Relaxed structures: P42/nmc HfO2(100) on Fm-3m SrF2(111)

4 cells of HfO2(100) on 5 of SrF2(111), with [010] along [1-21]; the film is strained by −0.8% and −0.9% in the plane and +0.9% along its normal. The learned potential PET-MAD placed the film on the substrate, for up to three pairs of terminations. DFT then relaxed up to 6 Å on each side of the interface, with the rest of the substrate held and the rest of the film rigid, and the same atoms of each slab alone.

The interface (60 F, 44 Hf, 88 O and 30 Sr atoms), relaxed in r2SCAN+rVV10:
222
Lattice="0 7.0715 0 -10.2068 -3.5358 0 0 0 51.84" pbc="T T F"
F -10.202 -3.534 6.723
F -8.161 0.002 6.723
F -4.078 0.002 6.723
F -6.12 3.538 6.723
F -2.037 3.538 6.723
Sr -8.164 -2.358 7.538
Sr -10.205 1.178 7.538
Sr -6.122 1.178 7.538
Sr -2.039 1.178 7.538
Sr -4.081 4.714 7.538
F -10.203 -1.179 8.377
F -6.12 -1.179 8.377
F -8.162 2.357 8.377
F -4.079 2.357 8.377
F -2.038 5.893 8.377
F -8.164 -2.356 10.015
F -10.205 1.18 10.015
F -6.123 1.18 10.015
F -2.04 1.18 10.015
F -4.081 4.716 10.015
Sr -6.126 -1.178 10.855
Sr -8.168 2.357 10.855
Sr -4.085 2.357 10.855
Sr -0.002 2.357 10.855
Sr -2.043 5.893 10.855
F -8.165 0 11.691
F -4.083 0 11.691
F 0 0 11.691
F -6.124 3.536 11.691
F -2.041 3.536 11.691
F -6.124 -1.179 13.358
F -8.165 2.357 13.358
F -4.083 2.357 13.358
F 0 2.357 13.358
F -2.041 5.893 13.358
Sr -8.165 0 14.191
Sr -4.083 0 14.191
Sr 0 0 14.191
Sr -6.124 3.536 14.191
Sr -2.041 3.536 14.191
F -8.165 -2.357 15.025
F -6.124 1.179 15.025
F -2.041 1.179 15.025
F -4.083 4.714 15.025
F 0 4.714 15.025
F -8.165 0 16.692
F -4.083 0 16.692
F 0 0 16.692
F -6.124 3.536 16.692
F -2.041 3.536 16.692
Sr -8.165 -2.357 17.525
Sr -6.124 1.179 17.525
Sr -2.041 1.179 17.525
Sr -4.083 4.714 17.525
Sr 0 4.714 17.525
F -6.124 -1.179 18.358
F -8.165 2.357 18.358
F -4.083 2.357 18.358
F 0 2.357 18.358
F -2.041 5.893 18.358
F -8.165 -2.357 20.025
F -6.124 1.179 20.025
F -2.041 1.179 20.025
F -4.083 4.714 20.025
F 0 4.714 20.025
Sr -6.128 -1.226 20.826
Sr -2.027 5.882 20.846
Sr -8.148 2.384 20.88
Sr -4.096 2.39 20.884
Sr -0.019 2.352 20.85
F -4.09 -0.01 21.634
F -8.163 -0.01 21.654
F -0.034 0.015 21.718
F -6.127 3.519 21.671
F -2.003 3.555 21.73
F -6.133 -1.366 23.34
F -4.047 2.497 23.346
F -0.048 2.342 23.404
F -8.202 2.494 23.354
F -2.009 5.89 23.396
Sr -4.205 -0.042 24.023
Sr -8.047 -0.04 24.051
Sr -0.079 -0.014 24.238
Sr -1.959 3.53 24.293
Sr -6.132 3.481 24.501
F -6.122 1.167 24.579
F -3.893 4.844 25.035
F -8.376 -2.231 25.05
F -9.736 1.306 25.101
F -2.612 1.327 25.164
O -7.475 -0.269 26.813
O -4.778 -0.266 26.77
O -4.805 3.128 26.824
O -9.927 3.29 26.832
O -9.921 -0.422 26.948
O -7.429 3.12 26.86
O -2.31 3.318 26.88
O -2.331 -0.441 27.003
Hf -8.829 1.446 27.112
Hf -3.599 1.44 27.109
Hf -8.76 -2.093 27.158
Hf -3.639 4.986 27.163
Hf -6.182 -0.301 28.435
Hf -6.16 3.158 28.494
Hf -1.052 -0.331 28.568
Hf -1.062 3.199 28.553
O -5.035 4.984 28.645
O -7.511 -2.102 28.712
O -7.551 1.421 28.724
O -4.992 1.409 28.717
O -10.116 1.458 28.679
O -2.418 1.475 28.717
O -10.093 -2.133 28.805
O -2.429 4.914 28.817
O -6.828 -0.339 30.494
O -1.748 -0.308 30.529
O -6.841 3.193 30.506
Hf -8.419 -2.107 30.62
O -9.398 -0.327 30.609
Hf -8.39 1.424 30.641
Hf -3.317 1.432 30.645
O -9.391 3.181 30.642
O -4.308 3.2 30.614
O -1.74 3.157 30.554
O -4.285 -0.344 30.651
Hf -3.322 4.962 30.664
O -9.884 -2.109 32.356
O -7.341 -2.108 32.354
Hf -5.822 -0.342 32.355
O -9.884 1.427 32.356
O -7.341 1.427 32.354
O -4.78 1.427 32.356
O -2.238 1.427 32.354
Hf -5.822 3.194 32.355
Hf -0.718 3.194 32.355
O -4.78 4.963 32.356
O -2.238 4.963 32.354
Hf -0.718 6.73 32.355
Hf -8.362 -2.113 34.152
O -9.404 -0.347 34.152
O -6.844 -0.35 34.152
O -4.301 -0.347 34.152
O -1.74 -0.349 34.152
Hf -8.362 1.422 34.152
Hf -3.259 1.422 34.152
O -9.404 3.189 34.152
O -6.844 3.186 34.152
O -4.301 3.189 34.152
O -1.74 3.186 34.152
Hf -3.259 4.958 34.152
O -7.341 -2.108 35.949
Hf -5.822 -0.342 35.949
O -7.341 1.427 35.949
O -2.238 1.427 35.949
Hf -5.822 3.194 35.949
Hf -0.718 3.194 35.949
O -2.238 4.963 35.949
Hf -0.718 6.73 35.949
O -9.884 -2.109 35.95
O -9.884 1.427 35.95
O -4.78 1.427 35.95
O -4.78 4.963 35.95
Hf -8.362 -2.113 37.746
O -9.404 -0.347 37.747
O -6.844 -0.35 37.746
O -4.301 -0.347 37.747
O -1.74 -0.349 37.746
Hf -8.362 1.422 37.746
Hf -3.259 1.422 37.746
O -9.404 3.189 37.747
O -6.844 3.186 37.746
O -4.301 3.189 37.747
O -1.74 3.186 37.746
Hf -3.259 4.958 37.746
O -9.884 -2.109 39.545
O -7.341 -2.108 39.543
Hf -5.822 -0.342 39.544
O -9.884 1.427 39.545
O -7.341 1.427 39.543
O -4.78 1.427 39.545
O -2.238 1.427 39.543
Hf -5.822 3.194 39.544
Hf -0.718 3.194 39.544
O -4.78 4.963 39.545
O -2.238 4.963 39.543
Hf -0.718 6.73 39.544
Hf -8.419 -2.108 41.233
O -9.39 -0.341 41.245
O -4.287 -0.341 41.245
Hf -8.419 1.427 41.233
Hf -3.316 1.427 41.233
O -9.39 3.195 41.245
O -4.287 3.195 41.245
Hf -3.316 4.963 41.233
O -6.838 -0.341 41.394
O -1.735 -0.341 41.394
O -6.838 3.195 41.394
O -1.735 3.195 41.394
O -10.205 -2.109 43.213
O -7.623 -2.109 43.17
O -10.205 1.426 43.213
O -7.623 1.427 43.17
O -5.102 1.426 43.213
O -2.519 1.427 43.17
O -5.102 4.962 43.213
O -2.519 4.962 43.17
Hf -6.273 -0.342 43.455
Hf -1.17 -0.342 43.455
Hf -6.273 3.194 43.455
Hf -1.17 3.194 43.455
Hf -8.874 -2.109 44.745
Hf -8.874 1.427 44.745
Hf -3.771 1.427 44.745
Hf -3.771 4.963 44.745
O -7.586 -0.341 45.015
O -2.482 -0.342 45.015
O -7.586 3.194 45.015
O -2.482 3.194 45.015
O -10.014 -0.341 45.087
O -4.911 -0.342 45.087
O -10.014 3.194 45.087
O -4.911 3.194 45.087

The strained slab of P42/nmc HfO2(100) alone (44 Hf and 88 O atoms), relaxed in r2SCAN+rVV10:
132
Lattice="0 7.0715 0 -10.2068 -3.5358 0 0 0 32" pbc="T T F"
O -10.033 -0.345 6.88
O -7.602 -0.345 6.941
O -4.929 -0.345 6.88
O -2.498 -0.345 6.941
O -10.033 3.191 6.88
O -7.602 3.19 6.941
O -4.929 3.191 6.88
O -2.498 3.191 6.941
Hf -8.889 -2.113 7.213
Hf -8.888 1.423 7.213
Hf -3.786 1.423 7.213
Hf -3.785 4.959 7.213
Hf -6.285 -0.345 8.501
Hf -1.181 -0.345 8.501
Hf -6.285 3.191 8.501
Hf -1.181 3.191 8.501
O -5.109 1.423 8.749
O -0.005 1.423 8.75
O -5.109 4.958 8.749
O -0.005 4.959 8.749
O -7.63 -2.113 8.777
O -7.63 1.423 8.778
O -2.527 1.423 8.778
O -2.527 4.959 8.778
O -6.861 -0.346 10.559
O -1.758 -0.345 10.559
O -6.861 3.19 10.559
O -1.758 3.191 10.559
Hf -8.437 -2.112 10.712
O -9.413 -0.345 10.703
O -4.309 -0.345 10.703
Hf -8.437 1.423 10.712
Hf -3.334 1.423 10.712
O -9.413 3.191 10.703
O -4.309 3.191 10.703
Hf -3.334 4.959 10.712
O -9.9 -2.113 12.407
O -7.357 -2.112 12.405
Hf -5.838 -0.346 12.405
O -9.9 1.423 12.407
O -7.357 1.424 12.405
O -4.796 1.423 12.407
O -2.254 1.424 12.405
Hf -5.838 3.19 12.405
Hf -0.734 3.19 12.405
O -4.796 4.959 12.407
O -2.254 4.96 12.405
Hf -0.734 6.726 12.405
Hf -8.379 -2.117 14.203
O -9.421 -0.35 14.203
O -6.86 -0.353 14.203
O -4.317 -0.35 14.203
O -1.756 -0.353 14.203
Hf -8.379 1.419 14.203
Hf -3.275 1.419 14.203
O -9.421 3.186 14.203
O -6.86 3.183 14.203
O -4.317 3.186 14.203
O -1.756 3.183 14.203
Hf -3.275 4.955 14.203
O -9.9 -2.113 16.001
O -7.357 -2.112 16
Hf -5.838 -0.346 16
O -9.9 1.423 16.001
O -7.357 1.424 16
O -4.796 1.423 16.001
O -2.254 1.424 16
Hf -5.838 3.19 16
Hf -0.734 3.19 16
O -4.796 4.959 16.001
O -2.254 4.96 16
Hf -0.734 6.726 16
Hf -8.379 -2.117 17.797
O -9.421 -0.35 17.798
O -6.86 -0.353 17.797
O -4.317 -0.35 17.798
O -1.756 -0.353 17.797
Hf -8.379 1.419 17.797
Hf -3.275 1.419 17.797
O -9.421 3.186 17.798
O -6.86 3.183 17.797
O -4.317 3.186 17.798
O -1.756 3.183 17.797
Hf -3.275 4.955 17.797
O -9.9 -2.113 19.596
O -7.357 -2.112 19.594
Hf -5.838 -0.346 19.595
O -9.9 1.423 19.596
O -7.357 1.424 19.594
O -4.796 1.423 19.596
O -2.254 1.424 19.594
Hf -5.838 3.19 19.595
Hf -0.734 3.19 19.595
O -4.796 4.959 19.596
O -2.254 4.96 19.594
Hf -0.734 6.726 19.595
Hf -8.435 -2.112 21.283
O -9.407 -0.345 21.296
O -4.303 -0.345 21.296
Hf -8.435 1.424 21.283
Hf -3.332 1.424 21.283
O -9.407 3.191 21.296
O -4.303 3.191 21.296
Hf -3.332 4.96 21.283
O -6.854 -0.345 21.445
O -1.751 -0.345 21.445
O -6.854 3.191 21.445
O -1.751 3.191 21.445
O -7.639 -2.113 23.221
O -7.639 1.423 23.221
O -2.536 1.423 23.221
O -2.536 4.959 23.221
O -5.118 1.423 23.264
O -0.014 1.423 23.264
O -5.118 4.958 23.264
O -0.014 4.958 23.264
Hf -6.289 -0.346 23.506
Hf -1.186 -0.346 23.506
Hf -6.289 3.19 23.506
Hf -1.186 3.19 23.506
Hf -8.89 -2.112 24.796
Hf -8.89 1.423 24.796
Hf -3.787 1.423 24.796
Hf -3.787 4.959 24.796
O -10.03 -0.345 25.138
O -7.602 -0.345 25.066
O -4.927 -0.345 25.138
O -2.498 -0.345 25.066
O -10.03 3.191 25.138
O -7.602 3.191 25.066
O -4.927 3.191 25.138
O -2.498 3.191 25.066
